Relaxed structures from a DFT study of Sb on Si's site at the intrinsic stacking fault on (111) in Si (Fd-3m)

They can include metastable forms, forms that only their symmetry keeps from distorting, and reference structures, such as a clean host or a free molecule. Many lattices were held, and may come from another functional. Learned potentials proposed many of the starting structures, and made any amorphous part.

A periodic cell with the fault and a point defect at one site (1 Sb and 191 Si atoms), relaxed in r2SCAN:
192
Lattice="11.54 -6.6626 0 0 13.3252 0 0 0 25.1684" pbc="T T T"
Si 5.771 -3.331 2.331
Si 9.584 -3.294 2.326
Sb 0 0.001 2.336
Si 3.894 0.012 2.325
Si 7.693 0.001 2.33
Si 5.769 3.332 2.331
Si 9.602 3.286 2.325
Si 1.956 3.369 2.325
Si 0 6.665 2.331
Si 3.846 6.664 2.33
Si 7.646 6.674 2.326
Si 1.938 9.949 2.325
Si 7.689 -4.438 3.128
Si 5.791 -1.117 3.126
Si 9.613 -1.087 3.126
Si 3.851 2.224 3.128
Si 7.676 2.208 3.126
Si 5.748 5.546 3.126
Si 1.927 5.576 3.126
Si 0 8.88 3.128
Si 3.864 8.87 3.126
Si 2.092 -1.207 3.188
Si 0 2.417 3.188
Si 9.448 5.456 3.188
Si 7.687 -4.437 5.482
Si 1.939 -1.119 5.525
Si 5.773 -1.109 5.482
Si 9.615 -1.107 5.481
Si 0 2.24 5.525
Si 3.853 2.226 5.482
Si 7.692 2.219 5.481
Si 9.601 5.544 5.525
Si 1.925 5.556 5.481
Si 5.767 5.554 5.481
Si 0 8.877 5.482
Si 3.848 8.882 5.482
Si 9.608 -5.546 6.266
Si 3.865 -2.23 6.283
Si 7.694 -2.218 6.267
Si 1.932 1.116 6.266
Si 5.771 1.11 6.266
Si 9.614 1.111 6.266
Si 3.846 4.445 6.266
Si 7.675 4.432 6.283
Si 0 4.464 6.283
Si 1.926 7.774 6.267
Si 5.769 7.773 6.267
Si 0 11.096 6.266
Si 9.616 -5.551 8.621
Si 3.854 -2.224 8.632
Si 7.694 -2.219 8.62
Si 1.924 1.112 8.621
Si 5.77 1.11 8.62
Si 9.616 1.112 8.62
Si 3.846 4.443 8.62
Si 7.686 4.438 8.632
Si 0 4.451 8.632
Si 1.924 7.774 8.62
Si 5.77 7.773 8.62
Si 0 11.105 8.621
Si 5.776 -3.334 9.412
Si 9.617 -3.329 9.406
Si 0 0.001 9.403
Si 3.848 0 9.406
Si 7.693 0.001 9.406
Si 1.924 3.334 9.406
Si 5.764 3.329 9.412
Si 9.616 3.331 9.406
Si 0 6.67 9.412
Si 3.847 6.663 9.406
Si 7.692 6.663 9.406
Si 1.925 9.994 9.407
Si 5.772 -3.332 11.781
Si 9.616 -3.331 11.777
Si 0 0.001 11.775
Si 3.847 0.001 11.777
Si 7.693 0.001 11.777
Si 1.924 3.332 11.777
Si 5.768 3.331 11.781
Si 9.617 3.332 11.777
Si 0 6.666 11.781
Si 3.847 6.663 11.777
Si 7.693 6.664 11.777
Si 1.923 9.995 11.777
Si 9.617 -5.551 12.566
Si 3.847 -2.22 12.565
Si 7.694 -2.219 12.568
Si 1.923 1.111 12.566
Si 5.77 1.11 12.568
Si 9.616 1.112 12.568
Si 0 4.443 12.565
Si 3.846 4.443 12.568
Si 7.693 4.443 12.565
Si 1.924 7.774 12.568
Si 5.77 7.773 12.568
Si 0 11.106 12.566
Si 9.617 -5.551 14.938
Si 3.846 -2.22 14.935
Si 7.694 -2.22 14.938
Si 1.923 1.111 14.938
Si 5.77 1.111 14.939
Si 9.616 1.111 14.938
Si 0 4.442 14.935
Si 3.846 4.443 14.938
Si 7.694 4.443 14.935
Si 1.924 7.774 14.939
Si 5.77 7.774 14.938
Si 0 11.105 14.938
Si 5.769 -3.33 15.722
Si 9.617 -3.33 15.723
Si 0 0.001 15.725
Si 3.847 0 15.724
Si 7.693 0.001 15.725
Si 1.923 3.332 15.723
Si 5.771 3.333 15.722
Si 9.616 3.333 15.723
Si 0 6.662 15.722
Si 3.847 6.664 15.725
Si 7.693 6.663 15.723
Si 1.924 9.995 15.723
Si 5.767 -3.329 18.074
Si 9.616 -3.329 18.076
Si 0 0.001 18.079
Si 3.848 0.001 18.077
Si 7.693 0.001 18.078
Si 1.924 3.333 18.077
Si 5.773 3.334 18.074
Si 9.616 3.331 18.077
Si 0 6.66 18.074
Si 3.847 6.664 18.078
Si 7.692 6.664 18.077
Si 1.924 9.994 18.077
Si 7.69 -4.439 18.853
Si 1.924 -1.11 18.858
Si 5.77 -1.109 18.86
Si 9.616 -1.109 18.861
Si 0 2.223 18.858
Si 3.85 2.224 18.852
Si 7.693 2.222 18.86
Si 1.923 5.553 18.86
Si 5.77 5.553 18.861
Si 9.616 5.553 18.858
Si 0 8.88 18.852
Si 3.847 8.884 18.861
Si 7.683 -4.435 21.204
Si 1.926 -1.111 21.213
Si 5.77 -1.109 21.216
Si 9.616 -1.109 21.216
Si 0 2.226 21.213
Si 3.857 2.228 21.204
Si 7.694 2.221 21.216
Si 1.924 5.553 21.216
Si 5.77 5.554 21.216
Si 9.613 5.551 21.213
Si 0 8.873 21.204
Si 3.846 8.884 21.216
Si 9.607 -5.545 21.977
Si 3.849 -2.221 21.998
Si 7.693 -2.219 21.999
Si 1.933 1.117 21.976
Si 5.771 1.112 21.999
Si 9.616 1.111 21.999
Si 0 4.446 21.998
Si 3.847 4.444 21.999
Si 7.691 4.442 21.999
Si 1.924 7.773 21.999
Si 5.769 7.774 21.999
Si 0 11.094 21.976
Si 9.583 -5.531 24.327
Si 1.957 1.131 24.327
Si 0 11.066 24.327
Si 3.853 -2.223 24.354
Si 7.691 -2.218 24.355
Si 5.773 1.113 24.355
Si 9.616 1.109 24.355
Si 3.849 4.445 24.355
Si 7.687 4.439 24.354
Si 0 4.45 24.354
Si 1.924 7.771 24.355
Si 5.767 7.775 24.355
Si 0 0.001 24.942
Si 5.774 -3.332 25.145
Si 9.619 -3.321 25.139
Si 3.854 -0.005 25.138
Si 7.693 0.001 25.143
Si 1.921 3.342 25.139
Si 5.766 3.33 25.145
Si 9.607 3.33 25.139
Si 0 6.668 25.145
Si 3.847 6.664 25.142
Si 7.686 6.657 25.139
Si 1.933 9.992 25.138

A periodic cell with the fault and a point defect at one site (1 Sb and 191 Si atoms), relaxed in r2SCAN:
192
Lattice="11.54 -6.6626 0 0 13.3252 0 0 0 25.1684" pbc="T T T"
Si 5.765 -3.328 2.336
Si 9.608 -3.327 2.342
Si 3.854 0.008 2.342
Si 7.693 0.001 2.337
Si 1.932 3.335 2.342
Si 5.775 3.335 2.336
Si 9.619 3.323 2.342
Si -0.001 6.658 2.336
Si 3.846 6.663 2.337
Si 7.686 6.669 2.342
Si 1.921 9.985 2.342
Si 0.001 0 2.54
Si 7.687 -4.437 3.126
Si 5.773 -1.11 3.125
Si 9.615 -1.107 3.125
Si 3.854 2.226 3.126
Si 7.691 2.22 3.125
Si 1.924 5.556 3.125
Si 5.767 5.553 3.125
Si 0 8.876 3.126
Si 3.849 8.882 3.125
Si 1.958 -1.13 3.153
Si 0 2.261 3.153
Si 9.583 5.533 3.154
Si 7.691 -4.439 5.482
Si 1.934 -1.115 5.504
Si 5.771 -1.109 5.481
Si 9.616 -1.108 5.481
Si 0 2.234 5.504
Si 3.849 2.224 5.482
Si 7.693 2.221 5.481
Si 9.606 5.547 5.505
Si 1.924 5.554 5.481
Si 5.769 5.554 5.481
Si 0 8.881 5.482
Si 3.847 8.884 5.481
Si 9.613 -5.549 6.265
Si 3.857 -2.226 6.275
Si 7.693 -2.219 6.264
Si 1.927 1.113 6.266
Si 5.771 1.111 6.264
Si 9.616 1.111 6.264
Si 3.846 4.444 6.264
Si 7.683 4.437 6.275
Si 0 4.455 6.275
Si 1.924 7.774 6.264
Si 5.769 7.774 6.264
Si 0 11.101 6.266
Si 9.615 -5.55 8.619
Si 3.85 -2.221 8.625
Si 7.693 -2.219 8.617
Si 1.925 1.113 8.619
Si 5.77 1.112 8.618
Si 9.616 1.112 8.618
Si 0 4.447 8.626
Si 3.847 4.443 8.618
Si 7.69 4.441 8.626
Si 1.923 7.774 8.618
Si 5.77 7.775 8.617
Si 0 11.104 8.619
Si 5.773 -3.331 9.408
Si 9.616 -3.329 9.405
Si 0 0.001 9.402
Si 3.848 0.002 9.405
Si 7.693 0.001 9.404
Si 1.924 3.334 9.405
Si 5.767 3.331 9.408
Si 9.616 3.332 9.405
Si 0 6.667 9.408
Si 3.847 6.664 9.404
Si 7.692 6.664 9.404
Si 1.924 9.994 9.405
Si 5.771 -3.331 11.778
Si 9.616 -3.33 11.775
Si 0 0.001 11.773
Si 3.846 0.002 11.776
Si 7.693 0.001 11.776
Si 1.924 3.332 11.776
Si 5.768 3.332 11.778
Si 9.617 3.332 11.776
Si 0 6.665 11.778
Si 3.846 6.664 11.776
Si 7.693 6.664 11.775
Si 1.923 9.995 11.776
Si 9.617 -5.551 12.564
Si 3.846 -2.219 12.563
Si 7.694 -2.219 12.566
Si 1.923 1.111 12.565
Si 5.77 1.111 12.567
Si 9.616 1.112 12.566
Si 0 4.442 12.563
Si 3.846 4.443 12.566
Si 7.694 4.443 12.563
Si 1.924 7.775 12.566
Si 5.77 7.773 12.566
Si 0 11.106 12.565
Si 9.617 -5.552 14.936
Si 3.845 -2.22 14.933
Si 7.693 -2.22 14.937
Si 1.923 1.111 14.936
Si 5.77 1.111 14.937
Si 9.616 1.111 14.937
Si 0 4.441 14.933
Si 3.846 4.443 14.937
Si 7.694 4.443 14.933
Si 1.924 7.774 14.937
Si 5.77 7.773 14.937
Si 0 11.105 14.936
Si 5.768 -3.329 15.718
Si 9.617 -3.331 15.721
Si 0 0.001 15.724
Si 3.846 0 15.722
Si 7.693 0.001 15.724
Si 1.922 3.332 15.722
Si 5.772 3.333 15.719
Si 9.616 3.333 15.722
Si 0 6.661 15.719
Si 3.847 6.663 15.724
Si 7.694 6.663 15.721
Si 1.924 9.996 15.722
Si 5.764 -3.328 18.07
Si 9.616 -3.33 18.075
Si 0 0 18.079
Si 3.848 0 18.075
Si 7.693 0.001 18.077
Si 1.924 3.333 18.075
Si 5.775 3.335 18.07
Si 9.616 3.33 18.075
Si 0 6.657 18.07
Si 3.846 6.663 18.077
Si 7.692 6.663 18.075
Si 1.924 9.993 18.075
Si 7.687 -4.438 18.845
Si 3.853 2.225 18.845
Si 0 8.876 18.846
Si 1.924 -1.111 18.858
Si 5.77 -1.11 18.859
Si 9.616 -1.111 18.859
Si 0 2.222 18.857
Si 7.693 2.221 18.859
Si 1.923 5.552 18.859
Si 5.77 5.553 18.859
Si 9.616 5.552 18.857
Si 3.847 8.883 18.859
Si 7.675 -4.431 21.195
Si 1.933 -1.116 21.215
Si 5.773 -1.108 21.214
Si 9.614 -1.109 21.214
Si 0 2.231 21.214
Si 3.864 2.232 21.196
Si 7.693 2.219 21.214
Si 9.608 5.547 21.214
Si 1.925 5.554 21.214
Si 5.767 5.554 21.213
Si 0 8.863 21.196
Si 3.846 8.881 21.214
Si 9.6 -5.543 21.955
Si 3.854 -2.225 21.999
Si 7.693 -2.219 22
Si 1.94 1.12 21.956
Si 5.772 1.11 22
Si 9.615 1.109 21.999
Si -0.001 4.449 21.999
Si 3.847 4.444 21.999
Si 7.686 4.439 21.999
Si 1.925 7.772 22
Si 5.768 7.773 21.999
Si 0 11.086 21.956
Si 9.449 -5.455 24.291
Si 2.092 1.208 24.293
Si 0.001 10.91 24.293
Si 3.851 -2.223 24.353
Si 7.676 -2.206 24.355
Si 5.791 1.119 24.355
Si 9.613 1.089 24.355
Si 0 4.447 24.353
Si 7.689 4.44 24.353
Si 3.864 4.457 24.355
Si 1.927 7.751 24.355
Si 5.749 7.781 24.355
Si 5.77 -3.331 25.149
Sb 0 0 25.146
Si 7.694 0 25.15
Si 5.77 3.333 25.149
Si 0 6.662 25.15
Si 9.602 -3.286 25.155
Si 3.894 -0.01 25.155
Si 9.584 3.296 25.155
Si 1.938 3.377 25.155
Si 3.847 6.663 25.15
Si 7.647 6.653 25.155
Si 1.956 9.958 25.155
